Relaxed structures from a DFT study of SiF4 adsorbed on fluorinated monoclinic HfO2(001), with 7.6 bridging F per nm²

They can include metastable forms and reference structures, such as a clean host or a free molecule. Learned potentials proposed many of the starting structures, and made any amorphous part.

A slab (F20Hf32O56Si), relaxed in r2SCAN+rVV10 with the first 28 atoms held:
109
Lattice="10.179 0 0 0 10.3684 0 0 0 27" pbc="T T F"
F 4.031 1.17 5
F 9.121 1.17 5
F 4.032 6.354 5
F 9.121 6.354 5
O 4.256 3.743 5.235
O 9.346 3.743 5.235
O 4.256 8.927 5.235
O 9.346 8.927 5.235
F 1.398 0.967 5.609
F 6.487 0.967 5.609
F 1.398 6.151 5.609
F 6.488 6.151 5.609
Hf 3.034 4.912 6.149
Hf 8.123 4.912 6.149
Hf 3.034 10.096 6.149
Hf 8.123 10.096 6.149
Hf 0.001 2.387 6.374
Hf 5.09 2.387 6.374
Hf 0.001 7.572 6.374
Hf 5.09 7.572 6.374
O 1.676 3.53 6.748
O 6.765 3.53 6.748
O 1.676 8.714 6.748
O 6.765 8.714 6.748
O 3.606 1.24 7.465
O 8.695 1.24 7.466
O 3.606 6.424 7.466
O 8.695 6.424 7.465
O 4.039 3.89 7.77
O 9.127 3.887 7.768
O 4.035 9.072 7.772
O 9.128 9.074 7.768
O 0.854 1.597 8.268
O 5.942 1.596 8.262
O 0.855 6.781 8.258
O 5.942 6.78 8.263
Hf 2.462 2.776 8.666
Hf 7.548 2.775 8.664
Hf 2.458 7.958 8.668
Hf 7.55 7.957 8.662
Hf 4.706 0.225 9.112
Hf 9.797 0.226 9.115
Hf 4.707 5.413 9.119
Hf 9.802 5.407 9.108
O 1.277 4.223 9.446
O 6.356 9.396 9.45
O 6.357 4.219 9.453
O 1.265 9.392 9.462
O 3.14 1.323 10.055
O 8.232 1.328 10.052
O 3.134 6.515 10.073
O 8.232 6.509 10.053
O 3.618 3.847 10.343
O 8.707 3.853 10.34
O 8.705 9.029 10.336
O 3.616 9.03 10.356
O 5.494 0.952 10.944
O 0.406 6.138 10.939
O 0.39 0.94 10.965
O 5.476 6.141 10.961
Hf 2.062 4.955 11.291
Hf 7.139 4.952 11.29
Hf 2.05 10.12 11.3
Hf 7.139 10.12 11.282
Hf 4.299 2.391 11.728
Hf 9.391 2.414 11.727
Hf 9.381 7.572 11.72
Hf 4.277 7.588 11.762
O 0.853 3.553 12.101
O 5.908 3.575 12.129
O 0.826 8.729 12.146
O 5.902 8.748 12.131
O 2.714 1.28 12.634
O 7.795 1.294 12.627
O 7.802 6.477 12.639
O 2.717 6.442 12.709
O 3.199 3.919 12.919
O 8.256 3.949 12.917
O 3.141 9.113 12.945
O 8.253 9.125 12.912
O 5.071 1.657 13.649
O 10.157 6.818 13.606
O 10.117 1.726 13.658
O 5.093 6.818 13.66
Hf 1.663 2.767 14.007
Hf 6.777 2.755 14.003
Hf 6.777 7.965 14.021
Hf 1.568 7.996 14.069
Hf 8.79 0.29 14.243
Hf 3.824 5.373 14.237
Hf 3.723 0.261 14.267
Hf 8.806 5.449 14.282
F 0.378 9.621 14.615
F 0.312 4.252 14.722
F 5.41 4.192 14.781
F 5.407 9.412 14.757
O 2.491 1.432 15.168
O 7.549 1.411 15.184
O 2.635 6.613 15.248
O 7.562 6.603 15.179
F 2.724 4.011 15.357
F 7.848 3.965 15.381
F 2.795 9.162 15.403
F 7.899 9.16 15.375
F 0.757 7.583 16.028
Si 2.085 6.593 16.856
F 0.977 5.523 17.218
F 3.408 5.758 17.302
F 2.264 7.792 17.86

A slab (F20Hf32O56Si), relaxed in r2SCAN+rVV10 with the first 28 atoms held:
109
Lattice="10.179 0 0 0 10.3684 0 0 0 27" pbc="T T F"
F 4.031 1.17 5
F 9.121 1.17 5
F 4.032 6.354 5
F 9.121 6.354 5
O 4.256 3.743 5.235
O 9.346 3.743 5.235
O 4.256 8.927 5.235
O 9.346 8.927 5.235
F 1.398 0.967 5.609
F 6.487 0.967 5.609
F 1.398 6.151 5.609
F 6.488 6.151 5.609
Hf 3.034 4.912 6.149
Hf 8.123 4.912 6.149
Hf 3.034 10.096 6.149
Hf 8.123 10.096 6.149
Hf 0.001 2.387 6.374
Hf 5.09 2.387 6.374
Hf 0.001 7.572 6.374
Hf 5.09 7.572 6.374
O 1.676 3.53 6.748
O 6.765 3.53 6.748
O 1.676 8.714 6.748
O 6.765 8.714 6.748
O 3.606 1.24 7.465
O 8.695 1.24 7.466
O 3.606 6.424 7.466
O 8.695 6.424 7.465
O 4.04 3.887 7.76
O 9.127 3.888 7.763
O 4.035 9.075 7.775
O 9.131 9.074 7.772
O 0.856 1.595 8.268
O 5.936 1.599 8.271
O 0.85 6.786 8.261
O 5.944 6.785 8.261
Hf 2.466 2.772 8.663
Hf 7.55 2.772 8.656
Hf 2.453 7.966 8.668
Hf 7.55 7.961 8.665
Hf 4.709 0.221 9.124
Hf 9.816 0.219 9.123
Hf 4.709 5.409 9.103
Hf 9.787 5.412 9.104
O 1.263 4.216 9.434
O 6.357 4.218 9.437
O 6.366 9.41 9.443
O 1.286 9.409 9.473
O 3.133 6.509 10.046
O 3.131 1.321 10.094
O 8.233 1.321 10.057
O 8.223 6.509 10.053
O 3.613 3.835 10.314
O 8.692 3.844 10.328
O 8.716 9.028 10.347
O 3.623 9.034 10.36
O 0.397 6.141 10.931
O 5.47 6.123 10.946
O 0.399 0.944 10.976
O 5.478 0.929 10.969
Hf 2.066 4.972 11.237
Hf 7.125 4.94 11.277
Hf 2.076 10.132 11.344
Hf 7.15 10.115 11.298
Hf 4.279 2.377 11.744
Hf 9.326 2.375 11.709
Hf 4.304 7.6 11.744
Hf 9.396 7.583 11.734
O 0.78 3.591 12.1
O 5.887 3.554 12.111
O 0.869 8.707 12.108
O 5.967 8.688 12.091
O 7.768 1.276 12.64
O 2.725 6.473 12.624
O 7.815 6.457 12.629
O 2.662 1.313 12.759
O 3.136 3.962 12.848
O 8.225 3.923 12.905
O 8.28 9.124 12.94
O 3.212 9.132 12.971
O 4.999 1.682 13.649
O 10.087 1.694 13.619
O 5.085 6.802 13.648
O 10.172 6.808 13.637
Hf 1.595 2.817 13.843
Hf 6.729 2.758 14.014
Hf 1.702 7.916 13.989
Hf 6.798 7.91 13.995
Hf 3.737 5.416 14.232
Hf 8.815 5.421 14.243
Hf 8.789 0.269 14.329
Hf 3.803 0.271 14.499
F 5.4 9.329 14.641
F 0.302 9.344 14.678
F 0.312 4.225 14.754
F 5.386 4.217 14.777
O 7.458 1.374 15.161
O 2.49 6.522 15.165
O 7.593 6.562 15.177
O 2.027 1.293 15.297
F 2.791 3.79 15.269
F 7.868 3.933 15.372
F 2.693 9.104 15.417
F 7.832 9.124 15.399
F 4.402 0.769 16.241
F 9.906 0.825 16.35
Si 1.274 1.131 16.701
F 1.231 2.477 17.486
F 1.754 10.355 17.631
